Relaxed structures from a DFT study of an adatom of I on free-standing monolayer 2H-MoS2

They can include metastable forms and reference structures, such as a clean host or a free molecule. Learned potentials proposed many of the starting structures, and made any amorphous part.

A slab (IMo36S72, charge +1), relaxed in HSE06:
109
Lattice="18.902 0 0 -9.451 16.3696 0 0 0 19" pbc="T T F"
S -0.005 1.822 6.809
S 3.156 1.822 6.808
S 6.301 1.819 6.801
S 9.451 1.82 6.791
S 12.601 1.82 6.791
S 15.751 1.819 6.801
S -1.577 4.548 6.796
S 1.575 4.543 6.801
S 4.727 4.548 6.796
S 7.877 4.547 6.791
S 11.026 4.547 6.789
S 14.175 4.547 6.791
S -3.151 7.275 6.791
S 0 7.274 6.792
S 3.151 7.274 6.792
S 6.301 7.275 6.791
S 9.452 7.275 6.791
S 12.6 7.275 6.791
S -4.725 10.001 6.796
S -1.577 10.004 6.792
S 1.575 10.004 6.791
S 4.727 10.004 6.792
S 7.876 10.001 6.796
S 11.026 10.003 6.801
S -6.301 12.726 6.809
S -3.154 12.734 6.801
S -0.001 12.733 6.792
S 3.152 12.733 6.792
S 6.305 12.734 6.802
S 9.451 12.726 6.809
S -4.72 15.463 6.808
S -1.573 15.461 6.796
S 1.575 15.461 6.791
S 4.724 15.461 6.796
S 7.87 15.463 6.809
S -7.876 15.46 6.854
Mo 9.454 0.002 8.341
Mo 12.598 0.002 8.341
Mo 7.88 2.73 8.342
Mo 11.026 2.729 8.338
Mo 14.173 2.73 8.342
Mo -0.002 5.458 8.344
Mo 3.152 5.458 8.344
Mo 6.304 5.458 8.341
Mo 9.452 5.456 8.338
Mo 12.6 5.456 8.338
Mo 15.749 5.458 8.341
Mo -1.576 8.184 8.34
Mo 1.575 8.185 8.339
Mo 4.726 8.184 8.34
Mo 7.876 8.181 8.341
Mo 11.026 8.18 8.342
Mo 14.176 8.181 8.341
Mo -3.15 10.91 8.344
Mo 0 10.913 8.339
Mo 3.151 10.913 8.339
Mo 6.3 10.91 8.345
Mo -1.573 13.642 8.344
Mo 1.575 13.642 8.34
Mo 4.723 13.642 8.345
Mo 3.186 0.02 8.373
Mo 6.311 -0.001 8.352
Mo 15.741 -0.001 8.353
Mo 18.867 0.02 8.373
Mo -1.58 2.737 8.352
Mo 1.575 2.729 8.357
Mo 4.73 2.738 8.352
Mo -6.295 10.905 8.352
Mo 9.445 10.905 8.353
Mo -4.725 13.641 8.357
Mo 7.876 13.641 8.357
Mo 11.026 13.601 8.373
S -7.875 15.46 9.832
S -0.014 1.845 9.907
S 3.165 1.845 9.907
S 6.313 1.826 9.896
S 9.455 1.821 9.889
S 12.597 1.821 9.889
S 15.74 1.826 9.897
S 7.88 4.55 9.889
S 11.026 4.547 9.887
S 14.172 4.55 9.889
S -1.582 4.56 9.894
S 1.575 4.557 9.896
S 4.732 4.56 9.894
S -3.151 7.275 9.889
S 0 7.279 9.889
S 3.151 7.279 9.889
S 6.301 7.275 9.889
S 9.451 7.27 9.889
S 12.602 7.27 9.889
S -4.717 9.992 9.894
S -1.572 10.002 9.889
S 1.575 10.004 9.887
S 4.723 10.002 9.889
S 7.868 9.991 9.894
S 11.026 9.99 9.897
S -6.285 12.706 9.908
S -3.142 12.727 9.896
S 0.003 12.73 9.889
S 3.147 12.73 9.889
S 6.293 12.727 9.896
S 9.435 12.706 9.908
S -4.695 15.459 9.907
S -1.561 15.459 9.894
S 1.575 15.46 9.889
S 4.711 15.459 9.894
S 7.846 15.459 9.908
I -7.874 15.462 12.211

A slab (IMo36S72, net moment 1 μB), relaxed in HSE06:
109
Lattice="18.902 0 0 -9.451 16.3696 0 0 0 19" pbc="T T F"
S -0.014 1.811 6.516
S 3.137 1.811 6.511
S 6.287 1.81 6.509
S 9.437 1.81 6.508
S 12.587 1.81 6.509
S 15.737 1.811 6.51
S -1.59 4.539 6.511
S 1.562 4.539 6.511
S 4.711 4.539 6.51
S 7.862 4.539 6.508
S 11.012 4.539 6.508
S 14.163 4.539 6.51
S -3.164 7.268 6.509
S -0.014 7.266 6.511
S 3.136 7.268 6.509
S 6.287 7.267 6.508
S 9.437 7.267 6.508
S 12.587 7.267 6.508
S -4.739 9.996 6.508
S -1.589 9.995 6.509
S 1.561 9.995 6.509
S 4.711 9.995 6.508
S 7.862 9.995 6.508
S 11.012 9.995 6.508
S -6.314 12.724 6.509
S -3.164 12.724 6.509
S -0.014 12.724 6.509
S 3.136 12.724 6.509
S 6.286 12.724 6.509
S 9.437 12.724 6.509
S -7.89 15.451 6.51
S -4.74 15.453 6.51
S -1.589 15.452 6.509
S 1.561 15.452 6.509
S 4.712 15.453 6.51
S 7.862 15.451 6.51
Mo 1.568 2.724 8.061
Mo 4.713 2.72 8.058
Mo 7.862 2.72 8.056
Mo 11.012 2.72 8.056
Mo 14.161 2.72 8.057
Mo 17.306 2.724 8.061
Mo -0.014 5.448 8.059
Mo 3.137 5.45 8.058
Mo 6.287 5.449 8.056
Mo 9.437 5.448 8.056
Mo 12.587 5.449 8.056
Mo 15.737 5.45 8.058
Mo -1.589 8.177 8.057
Mo 1.561 8.177 8.057
Mo 4.712 8.177 8.056
Mo 7.862 8.177 8.055
Mo 11.012 8.177 8.055
Mo 14.162 8.177 8.056
Mo -3.164 10.905 8.056
Mo -0.014 10.905 8.057
Mo 3.136 10.905 8.056
Mo 6.287 10.904 8.056
Mo 9.437 10.904 8.056
Mo 12.587 10.904 8.056
Mo -4.74 13.633 8.057
Mo -1.589 13.633 8.057
Mo 1.561 13.633 8.057
Mo 4.711 13.633 8.057
Mo 7.861 13.632 8.057
Mo 11.013 13.632 8.057
Mo -6.315 16.362 8.059
Mo -3.164 16.362 8.057
Mo -0.014 16.361 8.056
Mo 3.136 16.362 8.057
Mo 6.287 16.362 8.059
Mo 9.437 16.354 8.061
S -0.014 1.81 9.585
S 3.142 1.811 9.608
S 6.289 1.811 9.605
S 9.437 1.811 9.604
S 12.585 1.811 9.605
S 15.732 1.811 9.608
S -1.592 4.544 9.608
S 1.564 4.544 9.608
S 4.713 4.54 9.605
S 7.862 4.539 9.604
S 11.012 4.539 9.604
S 14.161 4.54 9.605
S -3.165 7.269 9.605
S -0.014 7.268 9.606
S 3.137 7.269 9.605
S 6.287 7.268 9.604
S 9.437 7.267 9.603
S 12.587 7.267 9.604
S -4.74 9.995 9.604
S -1.589 9.996 9.604
S 1.561 9.996 9.604
S 4.712 9.995 9.604
S 7.862 9.995 9.603
S 11.012 9.995 9.603
S -6.314 12.722 9.605
S -3.164 12.724 9.604
S -0.014 12.724 9.604
S 3.136 12.724 9.604
S 6.286 12.722 9.604
S 9.437 12.722 9.604
S -7.887 15.447 9.608
S 7.859 15.447 9.608
S -4.739 15.451 9.605
S -1.589 15.452 9.604
S 1.561 15.452 9.604
S 4.711 15.452 9.605
I -0.045 1.782 12.492

A slab (IMo36S72, net moment 1 μB), relaxed in HSE06:
109
Lattice="18.902 0 0 -9.451 16.3696 0 0 0 19" pbc="T T F"
S 0 1.819 6.509
S 3.151 1.819 6.51
S 6.301 1.818 6.508
S 9.451 1.819 6.507
S 12.602 1.819 6.506
S 15.752 1.818 6.508
S -1.575 4.547 6.508
S 1.576 4.546 6.509
S 4.726 4.547 6.508
S 7.876 4.547 6.507
S 11.026 4.547 6.506
S 14.177 4.547 6.506
S -3.15 7.275 6.507
S 0 7.275 6.508
S 3.15 7.275 6.507
S 6.301 7.275 6.507
S 9.451 7.275 6.506
S 12.602 7.275 6.507
S -4.725 10.004 6.508
S -1.575 10.004 6.508
S 1.575 10.004 6.508
S 4.726 10.004 6.507
S 7.876 10.003 6.508
S 11.026 10.004 6.508
S -6.301 12.731 6.51
S -3.151 12.733 6.509
S 0 12.732 6.508
S 3.151 12.732 6.507
S 6.302 12.732 6.509
S 9.451 12.731 6.51
S -7.876 15.46 6.515
S -4.725 15.46 6.51
S -1.575 15.46 6.508
S 1.575 15.46 6.507
S 4.726 15.46 6.507
S 7.876 15.46 6.509
Mo 3.157 0.004 8.06
Mo 6.302 -0.001 8.056
Mo 9.452 0 8.055
Mo 12.601 0 8.054
Mo 15.75 -0.001 8.056
Mo 18.896 0.004 8.06
Mo -1.575 2.73 8.056
Mo 1.575 2.727 8.058
Mo 4.726 2.73 8.056
Mo 7.877 2.728 8.055
Mo 11.026 2.728 8.054
Mo 14.176 2.728 8.054
Mo -3.15 5.457 8.055
Mo 0 5.457 8.056
Mo 3.151 5.457 8.056
Mo 6.301 5.457 8.055
Mo 9.451 5.456 8.054
Mo 12.602 5.456 8.054
Mo -4.725 8.184 8.055
Mo -1.575 8.185 8.055
Mo 1.575 8.185 8.055
Mo 4.726 8.185 8.055
Mo 7.876 8.184 8.054
Mo 11.026 8.184 8.055
Mo -6.299 10.912 8.056
Mo -3.15 10.913 8.056
Mo 0 10.913 8.055
Mo 3.151 10.913 8.055
Mo 6.301 10.913 8.056
Mo 9.45 10.912 8.056
Mo -4.726 13.642 8.058
Mo -1.575 13.641 8.056
Mo 1.575 13.641 8.055
Mo 4.725 13.641 8.056
Mo 7.877 13.642 8.058
Mo 11.026 13.634 8.06
S -0.003 1.824 9.607
S 3.154 1.824 9.607
S 6.303 1.82 9.604
S 9.452 1.819 9.602
S 12.601 1.819 9.602
S 15.75 1.82 9.603
S -1.576 4.549 9.603
S 1.575 4.548 9.604
S 4.727 4.549 9.603
S 7.877 4.547 9.602
S 11.026 4.547 9.602
S 14.176 4.547 9.602
S -3.15 7.275 9.602
S 0 7.276 9.603
S 3.151 7.276 9.603
S 6.301 7.275 9.602
S 9.451 7.275 9.602
S 12.602 7.275 9.602
S -4.724 10.002 9.604
S -1.575 10.003 9.603
S 1.575 10.003 9.603
S 4.725 10.003 9.603
S 7.875 10.002 9.603
S 11.026 10.002 9.604
S -6.298 12.727 9.607
S -3.149 12.731 9.604
S 0.001 12.732 9.603
S 3.15 12.732 9.603
S 6.3 12.731 9.604
S 9.448 12.726 9.607
S -7.876 15.46 9.584
S -4.72 15.46 9.607
S -1.573 15.46 9.604
S 1.576 15.46 9.602
S 4.724 15.46 9.603
S 7.87 15.46 9.607
I -7.866 15.454 12.494

A slab (IMo36S72, charge -1), relaxed in HSE06:
109
Lattice="18.902 0 0 -9.451 16.3696 0 0 0 19" pbc="T T F"
S -0.009 1.808 6.45
S 3.136 1.805 6.446
S 6.281 1.808 6.449
S 9.435 1.809 6.447
S 12.587 1.809 6.448
S 15.739 1.809 6.448
S -1.587 4.538 6.448
S 1.562 4.534 6.449
S 4.709 4.535 6.449
S 7.859 4.538 6.447
S 11.011 4.538 6.448
S 14.163 4.538 6.448
S -3.163 7.268 6.448
S -0.013 7.266 6.449
S 3.136 7.266 6.449
S 6.285 7.266 6.449
S 9.435 7.268 6.448
S 12.587 7.268 6.448
S -4.739 9.998 6.447
S -1.589 9.997 6.449
S 1.561 9.995 6.449
S 4.711 9.996 6.449
S 7.862 9.997 6.449
S 11.012 9.998 6.447
S -6.315 12.73 6.449
S -3.167 12.727 6.449
S -0.015 12.724 6.449
S 3.136 12.724 6.449
S 6.288 12.724 6.449
S 9.44 12.727 6.449
S -7.886 15.455 6.445
S -4.744 15.454 6.445
S -1.594 15.453 6.449
S 1.56 15.451 6.449
S 4.713 15.451 6.449
S 7.866 15.453 6.449
Mo 1.567 2.715 7.996
Mo 4.706 2.715 7.995
Mo 7.86 2.719 7.993
Mo 11.011 2.719 7.994
Mo 14.163 2.719 7.994
Mo 17.314 2.719 7.993
Mo -0.013 5.447 7.996
Mo 3.136 5.447 7.996
Mo 6.285 5.447 7.995
Mo 9.435 5.448 7.994
Mo 12.587 5.448 7.994
Mo 15.739 5.448 7.994
Mo -1.588 8.177 7.996
Mo 1.562 8.176 7.996
Mo 4.711 8.176 7.996
Mo 7.861 8.177 7.995
Mo 11.011 8.178 7.994
Mo 14.163 8.178 7.994
Mo -3.165 10.907 7.995
Mo -0.014 10.905 7.996
Mo 3.136 10.905 7.996
Mo 6.286 10.906 7.996
Mo 9.437 10.907 7.995
Mo 12.587 10.907 7.993
Mo -4.741 13.641 7.996
Mo -1.591 13.634 7.996
Mo 1.561 13.633 7.996
Mo 4.712 13.633 7.996
Mo 7.863 13.634 7.996
Mo 11.014 13.641 7.995
Mo -6.315 16.361 8.003
Mo -3.172 16.359 7.995
Mo -0.016 16.361 7.995
Mo 3.136 16.36 7.995
Mo 6.289 16.361 7.995
Mo 9.444 16.359 7.996
S -0.011 1.808 9.547
S 6.283 1.808 9.546
S 9.434 1.81 9.542
S 12.587 1.81 9.542
S 15.741 1.81 9.542
S -1.588 4.536 9.542
S 1.564 4.535 9.545
S 4.709 4.534 9.545
S 7.86 4.536 9.542
S 11.011 4.538 9.541
S 14.163 4.538 9.541
S -3.164 7.267 9.542
S -0.013 7.266 9.543
S 3.136 7.266 9.544
S 6.286 7.266 9.543
S 9.436 7.267 9.542
S 12.587 7.268 9.541
S -4.741 9.998 9.542
S -1.59 9.997 9.543
S 1.561 9.995 9.544
S 4.711 9.995 9.543
S 7.863 9.997 9.543
S 11.013 9.998 9.542
S -6.315 12.728 9.547
S -3.167 12.728 9.545
S -0.016 12.725 9.543
S 3.136 12.724 9.543
S 6.288 12.725 9.543
S 9.439 12.728 9.545
S -1.595 15.452 9.544
S 1.559 15.452 9.543
S 4.713 15.452 9.543
S 7.867 15.452 9.545
S 3.136 1.8 9.559
S -7.881 15.457 9.559
S -4.748 15.457 9.559
I -6.327 16.342 12.555

A slab (IMo36S72, charge +1), relaxed in rev-vdW-DF2:
109
Lattice="19.0201 0 0 -9.5101 16.4719 0 0 0 19" pbc="T T F"
S -0.005 1.836 6.767
S 3.176 1.836 6.768
S 6.341 1.831 6.766
S 9.511 1.832 6.758
S 12.679 1.832 6.758
S 15.849 1.831 6.765
S -1.587 4.578 6.762
S 1.586 4.573 6.766
S 4.758 4.578 6.762
S 7.927 4.575 6.758
S 11.095 4.575 6.756
S 14.264 4.575 6.758
S -3.171 7.32 6.758
S 0 7.32 6.76
S 3.171 7.32 6.76
S 6.341 7.321 6.758
S 9.511 7.319 6.758
S 12.679 7.319 6.758
S -4.754 10.063 6.762
S -1.586 10.066 6.76
S 1.585 10.066 6.759
S 4.756 10.066 6.76
S 7.925 10.063 6.762
S 11.096 10.064 6.765
S -6.337 12.804 6.767
S -3.172 12.813 6.766
S 0 12.812 6.76
S 3.17 12.812 6.76
S 6.342 12.813 6.765
S 9.508 12.804 6.766
S -7.925 15.557 6.797
S -4.747 15.559 6.767
S -1.582 15.558 6.762
S 1.585 15.558 6.758
S 4.752 15.558 6.762
S 7.917 15.559 6.766
Mo 3.204 0.019 8.348
Mo 6.35 0 8.336
Mo 9.513 0.002 8.328
Mo 12.677 0.002 8.328
Mo 15.841 -0.001 8.335
Mo 18.987 0.019 8.347
Mo 1.585 2.745 8.338
Mo 7.929 2.747 8.329
Mo 11.095 2.746 8.326
Mo 14.261 2.747 8.329
Mo -1.589 2.754 8.335
Mo 4.76 2.754 8.336
Mo -0.002 5.491 8.331
Mo 3.173 5.492 8.331
Mo 6.344 5.492 8.328
Mo 9.511 5.49 8.326
Mo 12.679 5.49 8.326
Mo 15.847 5.492 8.328
Mo -1.586 8.235 8.328
Mo 1.585 8.236 8.328
Mo 4.756 8.236 8.328
Mo 7.926 8.232 8.328
Mo 11.095 8.231 8.329
Mo 14.265 8.232 8.328
Mo -6.334 10.973 8.335
Mo -3.17 10.979 8.331
Mo 0 10.981 8.328
Mo 3.171 10.981 8.328
Mo 6.341 10.979 8.33
Mo 9.506 10.973 8.335
Mo -4.755 13.727 8.337
Mo -1.583 13.727 8.331
Mo 1.585 13.728 8.328
Mo 4.753 13.728 8.331
Mo 7.925 13.727 8.336
Mo 11.095 13.689 8.347
S -7.925 15.557 9.81
S 6.35 1.836 9.902
S 9.514 1.832 9.897
S 12.676 1.832 9.897
S 15.84 1.836 9.901
S -0.013 1.851 9.907
S 3.183 1.851 9.907
S -1.591 4.586 9.9
S 1.585 4.582 9.902
S 4.762 4.587 9.9
S 7.929 4.578 9.897
S 11.095 4.575 9.895
S 14.262 4.577 9.896
S -3.171 7.32 9.896
S 0 7.323 9.897
S 3.171 7.324 9.897
S 6.341 7.321 9.896
S 9.511 7.317 9.897
S 12.68 7.316 9.896
S -4.748 10.055 9.9
S -1.583 10.064 9.897
S 1.585 10.066 9.895
S 4.754 10.065 9.897
S 7.919 10.056 9.9
S 11.095 10.054 9.901
S -6.328 12.79 9.906
S -3.165 12.808 9.901
S 0.002 12.81 9.897
S 3.168 12.811 9.897
S 6.335 12.809 9.901
S 9.498 12.79 9.906
S -4.73 15.557 9.907
S -1.573 15.556 9.9
S 1.585 15.558 9.897
S 4.743 15.556 9.9
S 7.901 15.557 9.906
I -7.924 15.559 12.244

A slab (IMo36S72, net moment 1 μB), relaxed in rev-vdW-DF2:
109
Lattice="19.0201 0 0 -9.5101 16.4719 0 0 0 19" pbc="T T F"
S -0.001 1.834 6.538
S 3.172 1.834 6.538
S 6.341 1.831 6.542
S 9.51 1.83 6.542
S 12.68 1.83 6.542
S 15.849 1.831 6.542
S -1.585 4.577 6.542
S 1.585 4.576 6.543
S 4.755 4.577 6.543
S 7.925 4.576 6.543
S 11.095 4.576 6.543
S 14.265 4.576 6.542
S -3.17 7.321 6.543
S 0 7.321 6.544
S 3.17 7.321 6.544
S 6.34 7.321 6.544
S 9.51 7.321 6.543
S 12.68 7.321 6.543
S -4.754 10.065 6.543
S -1.585 10.066 6.544
S 1.585 10.066 6.544
S 4.755 10.066 6.544
S 7.924 10.065 6.543
S 11.095 10.065 6.543
S -6.338 12.808 6.539
S -3.17 12.811 6.543
S 0 12.811 6.543
S 3.17 12.811 6.543
S 6.34 12.811 6.543
S 9.508 12.808 6.539
S -7.925 15.557 6.537
S -4.751 15.556 6.538
S -1.584 15.556 6.542
S 1.585 15.556 6.543
S 4.753 15.556 6.542
S 7.921 15.556 6.538
Mo 3.178 0.004 8.104
Mo 6.341 -0.001 8.109
Mo 9.51 0 8.11
Mo 12.68 0 8.11
Mo 15.849 -0.001 8.109
Mo 19.013 0.004 8.104
Mo -1.585 2.747 8.109
Mo 1.585 2.744 8.109
Mo 4.755 2.747 8.109
Mo 7.925 2.745 8.11
Mo 11.095 2.745 8.11
Mo 14.265 2.745 8.11
Mo -3.17 5.491 8.11
Mo 0 5.491 8.111
Mo 3.17 5.491 8.111
Mo 6.34 5.491 8.111
Mo 9.51 5.491 8.111
Mo 12.68 5.491 8.111
Mo -4.755 8.236 8.111
Mo -1.585 8.236 8.111
Mo 1.585 8.236 8.112
Mo 4.755 8.236 8.112
Mo 7.925 8.236 8.111
Mo 11.095 8.236 8.111
Mo -6.339 10.98 8.11
Mo -3.17 10.981 8.111
Mo 0 10.981 8.112
Mo 3.17 10.981 8.112
Mo 6.34 10.981 8.111
Mo 9.509 10.98 8.11
Mo -4.756 13.727 8.109
Mo -1.585 13.727 8.111
Mo 1.585 13.727 8.111
Mo 4.755 13.727 8.111
Mo 7.926 13.727 8.109
Mo 11.095 13.718 8.105
S -7.925 15.557 9.635
S -0.002 1.832 9.678
S 3.172 1.831 9.678
S 6.34 1.83 9.678
S 9.51 1.83 9.678
S 12.68 1.83 9.678
S 15.85 1.83 9.677
S -1.585 4.576 9.678
S 1.585 4.574 9.678
S 4.755 4.576 9.679
S 7.925 4.575 9.679
S 11.095 4.575 9.678
S 14.265 4.575 9.678
S -3.17 7.32 9.679
S 0 7.32 9.679
S 3.17 7.32 9.68
S 6.34 7.321 9.679
S 9.51 7.321 9.679
S 12.68 7.321 9.679
S -4.755 10.066 9.679
S -1.585 10.066 9.679
S 1.585 10.066 9.679
S 4.755 10.066 9.68
S 7.925 10.066 9.679
S 11.095 10.066 9.678
S -6.34 12.809 9.678
S -3.171 12.812 9.678
S 0 12.812 9.679
S 3.17 12.812 9.679
S 6.341 12.812 9.678
S 9.51 12.809 9.678
S -4.753 15.558 9.678
S -1.584 15.557 9.678
S 1.585 15.557 9.678
S 4.754 15.557 9.678
S 7.923 15.558 9.678
I -7.897 15.54 12.463

A slab (IMo36S72, charge -1), relaxed in rev-vdW-DF2:
109
Lattice="19.0201 0 0 -9.5101 16.4719 0 0 0 19" pbc="T T F"
S -0.008 1.825 6.528
S 3.167 1.826 6.526
S 6.339 1.827 6.526
S 9.511 1.827 6.525
S 12.683 1.827 6.523
S 15.859 1.826 6.527
S -1.585 4.568 6.536
S 1.58 4.576 6.527
S 4.753 4.575 6.525
S 7.925 4.574 6.525
S 11.097 4.575 6.524
S 14.27 4.577 6.526
S -3.168 7.319 6.534
S -0.003 7.319 6.534
S 3.167 7.322 6.528
S 6.339 7.322 6.526
S 9.512 7.322 6.526
S 12.683 7.323 6.528
S -4.753 10.067 6.533
S -1.585 10.066 6.534
S 1.583 10.067 6.532
S 4.753 10.068 6.528
S 7.926 10.068 6.526
S 11.098 10.068 6.529
S -6.341 12.814 6.534
S -3.17 12.811 6.534
S 0 12.811 6.532
S 3.171 12.814 6.531
S 6.339 12.815 6.525
S 9.513 12.815 6.527
S -7.932 15.56 6.536
S -4.759 15.555 6.533
S -1.586 15.554 6.53
S 1.588 15.555 6.53
S 4.763 15.56 6.533
S 7.926 15.566 6.527
Mo 3.167 0.002 8.1
Mo 6.339 -0.001 8.097
Mo 9.511 -0.002 8.095
Mo 12.683 0.001 8.096
Mo 15.859 0.005 8.106
Mo 19.011 0.005 8.108
Mo 1.58 2.742 8.086
Mo 4.754 2.744 8.092
Mo 7.925 2.743 8.092
Mo 11.097 2.744 8.09
Mo 14.271 2.742 8.084
Mo 17.436 2.736 8.108
Mo -3.17 5.488 8.1
Mo 0 5.488 8.1
Mo 3.168 5.49 8.093
Mo 6.34 5.49 8.091
Mo 9.511 5.49 8.091
Mo 12.682 5.49 8.092
Mo -4.754 8.236 8.099
Mo -1.585 8.236 8.102
Mo 1.584 8.236 8.098
Mo 4.754 8.237 8.094
Mo 7.925 8.237 8.092
Mo 11.096 8.237 8.095
Mo -6.339 10.982 8.1
Mo -3.169 10.982 8.102
Mo 0 10.982 8.101
Mo 3.169 10.983 8.097
Mo 6.34 10.983 8.093
Mo 9.51 10.983 8.094
Mo -7.927 13.728 8.1
Mo -4.755 13.727 8.101
Mo -1.585 13.726 8.1
Mo 1.586 13.727 8.098
Mo 4.758 13.728 8.097
Mo 7.925 13.733 8.086
S -0.004 1.828 9.685
S 3.165 1.833 9.664
S 6.339 1.831 9.661
S 9.512 1.831 9.66
S 12.686 1.832 9.661
S 15.854 1.828 9.684
S -1.585 4.57 9.674
S 1.584 4.569 9.664
S 4.754 4.574 9.659
S 7.925 4.575 9.658
S 11.097 4.574 9.658
S 14.265 4.569 9.663
S -3.17 7.318 9.668
S 0 7.318 9.668
S 3.17 7.319 9.663
S 6.34 7.32 9.66
S 9.51 7.32 9.66
S 12.68 7.318 9.663
S -4.756 10.066 9.668
S -1.584 10.066 9.669
S 1.586 10.066 9.666
S 4.757 10.068 9.662
S 7.925 10.068 9.66
S 11.093 10.067 9.664
S -6.342 12.813 9.668
S -3.17 12.813 9.669
S 0.001 12.813 9.667
S 3.173 12.814 9.665
S 6.345 12.816 9.663
S 9.505 12.816 9.664
S -7.93 15.56 9.674
S -4.757 15.559 9.667
S -1.584 15.558 9.664
S 1.588 15.559 9.664
S 4.759 15.559 9.67
S 7.925 15.562 9.685
I 17.434 0.913 12.477
